Relaxed structures: P4/nmm SmSF(001) on P63/mmc MoSe2(0001)

3 cells of SmSF(001) on 5 of MoSe2(0001), with [110] along [1-100]; the film is strained by +4.9% and +0.9% in the plane and −2.4% along its normal. The learned potential PET-MAD placed the film on the substrate, for up to three pairs of terminations. DFT then relaxed up to 6 Å on each side of the interface, with the rest of the substrate held and the rest of the film rigid, and the same atoms of each slab alone.

The interface (18 F, 20 Mo, 18 S, 40 Se and 18 Sm atoms), relaxed in r2SCAN+rVV10:
114
Lattice="0 5.733 0 -8.2749 -2.8665 0 0 0 57.6" pbc="T T F"
Se -6.615 -1.911 6.766
Se -8.27 0.955 6.766
Se -4.96 0.955 6.766
Se -1.65 0.955 6.766
Se -3.305 3.822 6.766
Mo -8.272 -0.956 8.421
Mo -4.962 -0.956 8.421
Mo -6.617 1.91 8.421
Mo -3.307 1.91 8.421
Mo -1.652 4.777 8.421
Se -6.617 -1.912 10.07
Se -8.273 0.954 10.07
Se -4.963 0.954 10.07
Se -1.653 0.954 10.07
Se -3.308 3.821 10.07
Se -4.965 -0.956 13.354
Se -6.62 1.911 13.354
Se -3.31 1.911 13.354
Se 0 1.911 13.354
Se -1.655 4.777 13.354
Mo -6.62 -1.911 15.014
Mo -4.965 0.956 15.014
Mo -1.655 0.956 15.014
Mo -3.31 3.822 15.014
Mo 0 3.822 15.014
Se -4.965 -0.956 16.673
Se -6.62 1.911 16.673
Se -3.31 1.911 16.673
Se 0 1.911 16.673
Se -1.655 4.777 16.673
Se -6.62 -1.911 19.917
Se -4.965 0.956 19.917
Se -1.655 0.956 19.917
Se -3.31 3.822 19.917
Se 0 3.822 19.917
Mo -4.965 -0.956 21.577
Mo -6.62 1.911 21.577
Mo -3.31 1.911 21.577
Mo 0 1.911 21.577
Mo -1.655 4.777 21.577
Se -6.62 -1.911 23.236
Se -4.965 0.956 23.236
Se -1.655 0.956 23.236
Se -3.31 3.822 23.236
Se 0 3.822 23.236
Se -4.971 -0.967 26.461
Se -6.623 1.894 26.465
Se -3.314 1.904 26.46
Se 0 1.897 26.463
Se -1.655 4.77 26.461
Mo -6.622 -1.929 28.121
Mo -4.967 0.943 28.119
Mo -1.658 0.95 28.115
Mo -3.313 3.819 28.113
Mo -0.004 3.807 28.12
Se -4.969 -0.969 29.773
Se -6.624 1.883 29.776
Se -3.312 1.916 29.768
Se 0 1.89 29.774
Se -1.659 4.777 29.77
S -3.647 0.433 33.011
S -0.892 3.317 33.016
S -6.408 3.35 33.018
Sm -6.407 0.447 33.891
Sm -0.89 0.459 33.895
Sm -3.648 3.329 33.894
F -7.789 -0.977 35.406
F -5.026 -0.977 35.407
F -7.783 1.888 35.396
F -5.028 1.886 35.391
F -2.273 1.885 35.398
F -2.268 4.754 35.403
Sm -3.648 0.457 36.899
Sm -6.407 3.317 36.897
Sm -0.89 3.322 36.899
S -6.407 0.454 37.719
S -0.89 0.454 37.719
S -3.648 3.32 37.719
S -3.648 0.453 39.716
S -6.406 3.319 39.716
S -0.889 3.319 39.716
Sm -6.406 0.453 40.54
Sm -0.889 0.453 40.54
Sm -3.647 3.319 40.54
F -7.785 -0.982 42.063
F -5.028 -0.981 42.064
F -7.786 1.886 42.064
F -5.027 1.885 42.063
F -2.269 1.886 42.064
F -2.269 4.752 42.063
Sm -3.648 0.454 43.587
Sm -6.406 3.321 43.587
Sm -0.889 3.32 43.587
S -6.407 0.454 44.411
S -0.89 0.454 44.411
S -3.648 3.32 44.411
S -3.648 0.453 46.408
S -6.406 3.319 46.408
S -0.889 3.319 46.408
Sm -6.408 0.452 47.178
Sm -0.891 0.452 47.178
Sm -3.649 3.319 47.178
F -7.783 -0.981 48.648
F -5.025 -0.982 48.648
F -7.783 1.885 48.648
F -5.024 1.886 48.648
F -2.266 1.885 48.648
F -2.266 4.752 48.648
Sm -3.647 0.447 50.1
Sm -6.405 3.314 50.1
Sm -0.888 3.314 50.1
S -6.405 0.453 50.994
S -0.889 0.453 50.994
S -3.647 3.32 50.994

The strained slab of P4/nmm SmSF(001) alone (18 F, 18 S and 18 Sm atoms), relaxed in r2SCAN+rVV10:
54
Lattice="0 5.733 0 -8.2749 -2.8665 0 0 0 32" pbc="T T F"
S -3.649 0.449 6.92
S -6.411 3.31 6.931
S -0.889 3.311 6.93
Sm -6.412 0.448 7.835
Sm -0.889 0.447 7.834
Sm -3.648 3.312 7.83
F -7.789 -0.988 9.34
F -5.031 -0.985 9.34
F -7.788 1.878 9.341
F -5.031 1.875 9.341
F -2.27 1.876 9.341
F -2.272 4.745 9.339
Sm -3.652 0.445 10.839
Sm -6.409 3.313 10.839
Sm -0.893 3.312 10.839
S -6.41 0.445 11.66
S -0.893 0.445 11.66
S -3.651 3.311 11.66
S -3.651 0.444 13.658
S -6.409 3.31 13.658
S -0.892 3.31 13.658
Sm -6.409 0.444 14.481
Sm -0.892 0.444 14.481
Sm -3.651 3.31 14.481
F -7.788 -0.99 16.005
F -5.031 -0.99 16.006
F -7.789 1.877 16.006
F -5.03 1.876 16.005
F -2.272 1.877 16.006
F -2.272 4.743 16.005
Sm -3.651 0.445 17.529
Sm -6.409 3.312 17.529
Sm -0.892 3.312 17.529
S -6.41 0.445 18.353
S -0.893 0.445 18.353
S -3.651 3.311 18.353
S -3.651 0.444 20.35
S -6.409 3.31 20.35
S -0.892 3.31 20.35
Sm -6.411 0.444 21.119
Sm -0.894 0.444 21.119
Sm -3.652 3.31 21.119
F -7.786 -0.99 22.589
F -5.028 -0.991 22.59
F -7.786 1.876 22.59
F -5.027 1.877 22.589
F -2.269 1.876 22.59
F -2.269 4.743 22.589
Sm -3.65 0.438 24.041
Sm -6.408 3.305 24.041
Sm -0.891 3.305 24.041
S -6.408 0.444 24.936
S -0.892 0.444 24.936
S -3.65 3.311 24.936
